Relaxed structures: P-3m1 SrMg2Bi2(0001) on R-3c Al2O3(0001)

1 cell of SrMg2Bi2(0001) on 1 of Al2O3(0001), with [1-210] along [1-210]; the film is strained by −1.0% and −1.0% in the plane and +0.7% along its normal. The learned potential PET-MAD placed the film on the substrate, for up to three pairs of terminations. DFT then relaxed up to 6 Å on each side of the interface, with the rest of the substrate held and the rest of the film rigid, and the same atoms of each slab alone.

The interface (16 Al, 6 Bi, 6 Mg, 24 O and 3 Sr atoms), relaxed in r2SCAN+rVV10:
55
Lattice="4.7491 0 0 -2.3745 4.1128 0 0 0 53.76" pbc="T T F"
Al 0.001 2.742 7.307
O 3.249 0.062 7.5
O 0.804 1.268 7.5
O 3.071 2.781 7.499
Al 2.375 1.37 8.382
Al 0 0 8.646
O 1.637 0.089 9.647
O 3.853 1.371 9.648
O 1.634 2.649 9.646
Al 0 2.741 10.521
Al 2.374 1.371 10.978
O 0.727 1.482 11.824
O -1.454 2.742 11.824
O 0.727 4.001 11.824
Al 0 0 12.662
Al 0 2.742 13.145
O 1.454 0 13.982
O -0.727 1.26 13.982
O 1.647 2.853 13.982
Al 2.374 1.371 14.821
Al 0 0 15.303
O 3.102 0.111 16.141
O 0.92 1.371 16.141
O 3.102 2.631 16.141
Al 0 2.742 16.979
Al 2.374 1.371 17.462
O -0.727 1.482 18.3
O 1.454 2.742 18.3
O -0.727 4.001 18.3
Al 0 0 19.138
Al 0 2.742 19.617
O 3.285 0.001 20.47
O 0.733 1.268 20.47
O 3.106 2.844 20.47
Al 2.374 1.371 21.38
Al 0 0 21.756
O 1.602 0.118 22.63
O 3.845 1.327 22.632
O 1.676 2.666 22.63
Al 0 2.742 23.174
Mg 2.375 1.372 24.307
Bi 0.006 2.745 25.798
Sr 0.003 0.003 27.715
Bi 2.376 1.374 29.749
Mg 0.002 2.745 30.724
Mg 2.376 1.374 32.707
Bi 0.002 2.745 33.681
Sr 0.002 0.003 35.711
Bi 2.376 1.374 37.742
Mg 0.002 2.745 38.716
Mg 2.376 1.374 40.7
Bi 0.002 2.745 41.674
Sr 0.002 0.008 43.718
Bi 2.375 1.375 45.864
Mg -0.003 2.745 46.468

The strained slab of P-3m1 SrMg2Bi2(0001) alone (6 Bi, 6 Mg and 3 Sr atoms), relaxed in r2SCAN+rVV10:
15
Lattice="4.7491 0 0 -2.3745 4.1128 0 0 0 34.56" pbc="T T F"
Mg 2.373 1.366 6.507
Bi -0.001 2.736 7.134
Sr 2.373 4.107 9.289
Bi 2.372 1.365 11.318
Mg -0.003 2.736 12.293
Mg 2.371 1.365 14.276
Bi -0.003 2.736 15.25
Sr 2.372 4.107 17.28
Bi 2.372 1.365 19.311
Mg -0.003 2.736 20.285
Mg 2.371 1.365 22.269
Bi -0.003 2.736 23.243
Sr 2.372 4.112 25.287
Bi 2.37 1.366 27.433
Mg -0.007 2.736 28.037
